OsO2BrCl (Fmm2)

This crystal was built from OsO2Cl2 (I4/mmm; itself a constructed crystal) by replacing 50% of the Cl by Br in an ordered pattern.

The geometry is from r2SCAN+D3(BJ) (VASP, 520 eV cutoff) under symmetry constraints.

Computing times, on virtual CPUs of a shared Intel Xeon server
Method | k-points | One run
r2SCAN+D3(BJ) (VASP) | 7×7×7 | not given
r2SCAN+D3(BJ) (GPAW) | 7×7×7 | 36 min on 8 CPUs
MS-PBEl (VASP) | 7×7×7 | not given
One run is the wall time to compute the 15-atom cell from scratch, at fixed geometry with those k-points, plus any analysis of its bands, orbitals and charges, which differs between methods.

The formation energy's elemental references include the Br2 molecule. The density of states is a broadened average over interpolated bands, and can be 20% or more from the value at the Fermi level itself. The k-mesh alone can make changes of about 3% in the density of states, so its trend here is hardly resolved. A review of the runs doubts the density of states, as the average over energy may be far from the value at the Fermi level itself, and can even change the other way.

data_OsO2BrCl
_symmetry_space_group_name_H-M 'Fmm2'
_symmetry_Int_Tables_number 42
_cell_length_a 5.241
_cell_length_b 15.731
_cell_length_c 14.431
_cell_angle_alpha 90
_cell_angle_beta 90
_cell_angle_gamma 90
loop_
_atom_site_label
_atom_site_fract_x
_atom_site_fract_y
_atom_site_fract_z
O1 0.2498 0.0833 0.1662
O2 0.25 0.25 0.1656
Cl1 0 0.1659 0.0039
Br1 0 0 0.4936
Cl2 0 0 0.8284
Br2 0 0.1693 0.3383
Os1 0 0.1666 0.1658
Os2 0 0 0.6661

Property | r2SCAN+D3(BJ)
Formation energy (eV/atom) | −0.757
Volume per atom (Å³) | 19.83
Density of states within 0.4 eV of E_F (states/eV per atom) | 0.66

It has no band gap in r2SCAN+D3(BJ), and the states at the Fermi level are mainly Os d and Br p.